Relaxed structures: Cd0.1875Mg0.8125Te/Hg0.6875Cd0.125Mg0.1875S0.0625Te0.9375 on CdTe(001)

Each layer is strained to the substrate's lattice, and an alloy is one quasirandom cell.

Bulk Hg0.6875Cd0.125Mg0.1875S0.0625Te0.9375, strained in its (001) plane (2 Cd, 11 Hg, 3 Mg, 1 S and 15 Te atoms), relaxed in r2SCAN+rVV10:
32
Lattice="9.232 0 0 0 9.232 0 0 0 12.7958" pbc="T T T"
Cd 4.621 4.594 0.843
Hg 9.194 4.612 0.8
Hg 9.197 9.217 0.81
Hg 4.622 0.026 0.86
Te 2.275 0.016 2.444
Te 2.276 4.592 2.424
Te 6.94 0.074 2.494
Te 6.93 4.52 2.478
Hg 2.31 6.913 4.025
Hg 6.924 6.908 3.968
Hg 2.185 2.308 4.1
Mg 7.165 2.304 4.208
Te 4.661 2.369 5.547
S 9.222 2.309 5.576
Te 4.627 6.915 5.631
Te 9.22 6.925 5.614
Hg 9.22 0.14 7.077
Hg 9.217 4.483 7.08
Hg 4.62 0.062 7.163
Mg 4.615 4.613 7.194
Te 2.282 0.028 8.74
Te 2.299 4.581 8.727
Te 6.946 0.045 8.773
Te 6.914 4.556 8.754
Hg 2.303 6.92 10.339
Hg 6.923 6.915 10.342
Cd 2.31 2.308 10.398
Mg 6.926 2.307 10.392
Te 4.642 2.313 11.975
Te 9.211 2.296 11.966
Te 4.614 6.927 12.012
Te 9.228 6.918 11.979

A superlattice of the two layers (7 Cd, 17 Hg, 24 Mg, 2 S and 46 Te atoms), relaxed in r2SCAN:
96
Lattice="9.232 0 0 0 9.232 0 0 0 38.3811" pbc="T T T"
Mg 0.001 4.36 0.702
Cd 9.222 0.188 0.754
Mg 4.609 0.028 0.86
Mg 4.615 4.576 0.883
Te 2.299 0.037 2.413
Te 6.917 0.033 2.424
Te 2.259 4.572 2.372
Te 6.972 4.575 2.378
Mg 2.28 6.907 3.929
Mg 6.943 6.905 3.938
Mg 2.318 2.32 4.017
Mg 6.908 2.321 4.018
Te 4.609 6.916 5.513
Te 9.231 6.921 5.537
Te 4.613 2.31 5.607
Te 9.23 2.308 5.565
Mg 4.614 9.203 7.146
Mg 4.613 4.639 7.153
Cd 9.23 4.622 7.202
Cd 9.23 9.223 7.199
Te 2.348 4.621 8.797
Te 6.878 4.622 8.796
Te 2.349 9.225 8.796
Te 6.879 9.225 8.796
Mg 2.318 2.307 10.369
Mg 6.911 2.307 10.37
Mg 2.317 6.924 10.379
Mg 6.912 6.924 10.379
Te 0 2.34 11.94
Te -0.001 6.892 11.938
Te 4.614 2.31 11.973
Te 4.614 6.923 11.975
Mg 4.613 0 13.549
Mg 0.001 4.621 13.571
Mg 4.614 4.617 13.559
Cd 0.002 9.228 13.56
Te 6.918 4.628 15.149
Te 2.313 4.631 15.156
Te 2.343 9.22 15.18
Te 6.888 9.225 15.173
Mg 2.318 2.315 16.725
Mg 6.92 2.315 16.722
Mg 2.347 6.92 16.778
Mg 6.887 6.921 16.76
Te 0.002 2.307 18.269
Te 4.62 2.333 18.301
Te 9.226 6.932 18.285
Te 4.625 6.926 18.406
Hg 9.203 0.003 19.938
Hg 9.2 4.624 19.92
Hg 4.623 0.071 20.023
Cd 4.628 4.581 20.026
Te 2.27 0.015 21.609
Te 6.956 4.507 21.644
Te 2.266 4.598 21.595
Te 6.955 0.092 21.652
Hg 6.929 6.913 23.115
Hg 2.318 6.916 23.215
Hg 2.167 2.309 23.264
Mg 7.179 2.304 23.399
Te 4.662 2.361 24.726
S 9.219 2.313 24.783
Te 4.642 6.913 24.817
Te 9.215 6.934 24.801
Hg 9.216 0.139 26.294
Hg 9.207 4.502 26.293
Hg 4.622 0.061 26.364
Mg 4.611 4.6 26.371
Te 2.306 4.582 27.936
Te 2.286 0.029 27.961
Te 6.941 0.051 28.002
Te 6.895 4.551 27.969
Cd 2.315 2.312 29.626
Mg 6.925 2.312 29.629
Hg 2.315 6.915 29.569
Hg 6.916 6.911 29.569
Te 4.644 2.315 31.229
Te 9.211 2.306 31.209
Te 9.228 6.912 31.215
Te 4.615 6.931 31.264
Hg 9.186 9.217 32.842
Hg 4.622 0.031 32.926
Cd 4.626 4.597 32.903
Hg 9.187 4.616 32.862
Te 2.276 4.621 34.497
Te 2.26 9.228 34.508
Te 6.947 0.062 34.567
Te 6.93 4.535 34.558
Hg 2.247 2.313 36.121
Hg 6.952 6.914 36.095
Hg 2.287 6.923 36.157
Mg 7.152 2.306 36.266
Te 4.678 2.306 37.66
S 9.206 2.339 37.659
Te 4.627 6.915 37.744
Te 9.221 6.891 37.777
